Relaxed crystal structures

CoRhBi (F-43m), relaxed in r2SCAN+rVV10:
{"group": "F-43m", "cell": {"a": 5.986}, "sites": [["Rh", "4a", 0, 0, 0], ["Co", "4c", 0.25, 0.25, 0.25], ["Bi", "4b", 0.5, 0.5, 0.5]]}

CoRhBi (P63/mmc), relaxed in r2SCAN+rVV10:
{"group": "P6_3/mmc", "cell": {"a": 4.399, "c": 5.621}, "sites": [["Rh", "2a", 0, 0, 0], ["Bi", "2c", "1/3", "2/3", 0.25], ["Co", "2d", "1/3", "2/3", 0.75]]}

CoRhBi (Cmcm), relaxed in r2SCAN+rVV10:
{"group": "Cmcm", "cell": {"a": 4.124, "b": 9.857, "c": 5.161}, "sites": [["Co", "4a", 0, 0, 0], ["Rh", "4c", 0, 0.4111, 0.25], ["Bi", "4c", 0, 0.7036, 0.25]]}

CoRhBi (Cmcm), no spin, relaxed in r2SCAN+rVV10:
{"group": "Cmcm", "cell": {"a": 3.35, "b": 11.045, "c": 5.396}, "sites": [["Co", "4a", 0, 0, 0], ["Rh", "4c", 0, 0.38, 0.25], ["Bi", "4c", 0, 0.6574, 0.25]]}

CoRhBi (P4/nmm), relaxed in r2SCAN+rVV10:
{"group": "P4/nmm", "origin": 1, "cell": {"a": 3.867, "c": 6.997}, "sites": [["Co", "2a", 0, 0, 0], ["Rh", "2c", 0, 0.5, 0.2336], ["Bi", "2c", 0, 0.5, 0.6601]]}

CoRhBi (I-4m2), relaxed in r2SCAN+rVV10:
{"group": "I-4m2", "cell": {"a": 3.596, "c": 8.565}, "sites": [["Co", "2a", 0, 0, 0], ["Rh", "2b", 0, 0, 0.5], ["Bi", "2c", 0, 0.5, 0.25]]}

CoRhBi2 (Pmm2), relaxed in r2SCAN+rVV10:
{"group": "Pmm2", "cell": {"a": 3.401, "b": 3.901, "c": 6.83}, "sites": [["Co", "1a", 0, 0, 0], ["Rh", "1d", 0.5, 0.5, 0.0262], ["Bi", "1b", 0, 0.5, 0.7132], ["Bi", "1c", 0.5, 0, 0.3089]]}

CoRhBi2 (Pmm2), relaxed in vdW-DF-cx:
{"group": "Pmm2", "cell": {"a": 3.551, "b": 3.828, "c": 6.557}, "sites": [["Co", "1a", 0, 0, 0], ["Rh", "1d", 0.5, 0.5, 0.018], ["Bi", "1b", 0, 0.5, 0.7112], ["Bi", "1c", 0.5, 0, 0.3055]]}

CoRhBi (I-4m2), relaxed in vdW-DF-cx:
{"group": "I-4m2", "cell": {"a": 3.582, "c": 8.484}, "sites": [["Co", "2a", 0, 0, 0], ["Rh", "2b", 0, 0, 0.5], ["Bi", "2c", 0, 0.5, 0.25]]}
